Relaxed surfaces of CsBiO2 (C2/c)

Miller indices refer to the conventional cell with roughly a = 8.4 Å, b = 8.9 Å, c = 6.0 Å, beta = 122.7°. A slab's termination, or an adsorbate's site, needn't be the most stable one. Unless it was free, the lattice is the bulk crystal's, which may come from another functional.

A (010) slab (6 Bi, 6 Cs and 12 O atoms), relaxed in r2SCAN:
24
Lattice="5.9762 0 0 -1.4883 6.993 0 0 0 28.4474" pbc="T T F"
Cs 4.482 0 8.247
Bi 0.75 3.496 8.668
O 2.661 2.238 9.055
O 4.815 4.755 9.055
O -0.307 2.248 9.961
O 1.807 4.745 9.961
Bi 3.738 3.496 10.309
Cs 1.494 0 10.881
Cs 0.75 3.496 12.869
Bi 4.482 0 13.406
O 2.535 1.228 13.731
O -1.035 5.765 13.731
O 5.523 1.228 14.716
O 1.953 5.765 14.716
Bi 1.494 0 15.042
Cs 3.738 3.496 15.579
Cs 4.482 0 17.566
Bi 0.75 3.496 18.138
O 2.681 2.248 18.487
O 4.795 4.745 18.487
O -0.327 2.238 19.393
O 1.827 4.755 19.393
Bi 3.738 3.496 19.78
Cs 1.494 0 20.201

A (110) slab (6 Bi, 6 Cs and 12 O atoms), relaxed in r2SCAN:
24
Lattice="5.9762 0 0 2.2439 5.8599 0 0 0 31.6265" pbc="T T F"
Cs 3.755 3.131 8.285
O 2.547 0.437 8.919
O 5.482 1.251 9.66
Bi 6.732 5.292 9.659
Bi 1.498 0.666 10.688
O 2.731 4.712 10.761
O 5.699 5.462 11.443
Cs 4.477 2.732 12.251
Cs 7.481 4.856 13.774
O 6.267 2.06 14.544
O 3.272 2.843 15.17
Bi 2.238 1.046 15.308
Bi 5.226 2.329 16.319
O 4.193 0.532 16.457
O 1.197 1.315 17.083
Cs 2.227 4.379 17.853
Cs 2.987 0.643 19.375
O 4.01 3.773 20.183
Bi 5.967 2.709 20.939
O 6.978 4.523 20.865
O 1.982 2.124 21.966
Bi 2.976 3.943 21.968
O 4.918 2.938 22.707
Cs 3.71 0.244 23.342

A (130) slab (8 Bi, 8 Cs and 16 O atoms), relaxed in r2SCAN:
32
Lattice="5.9762 0 0 0.7556 11.4953 0 0 0 26.8744" pbc="T T F"
O 2.603 0.978 8.521
Bi 5.256 11.186 8.609
Cs 3.82 3.522 8.823
Cs 2.975 7.929 9.298
O 5.509 1.306 9.454
O 1.188 10.165 9.454
Bi 1.504 0.317 10.135
O 4.187 10.467 10.259
O 4.788 6.026 10.809
Bi 0.776 4.786 11.045
O 1.815 6.45 11.734
O 2.734 3.797 11.812
Cs 5.967 8.854 11.921
Cs 4.472 1.354 12.351
Bi 3.76 5.455 12.522
O 5.722 4.219 12.746
O 1.01 11.124 14.129
Bi 2.971 9.888 14.353
Cs 1.504 2.494 14.523
Cs 0.765 6.489 14.953
O 3.242 0.05 15.062
O 4.917 8.893 15.14
Bi 5.956 10.557 15.829
O 1.944 9.317 16.065
O 2.545 4.875 16.615
Bi 4.472 3.53 16.74
O 0.467 2.541 17.42
O 5.544 5.177 17.42
Cs 3.757 7.414 17.577
Cs 2.156 0.326 18.052
Bi 1.476 4.156 18.265
O 3.373 2.869 18.354
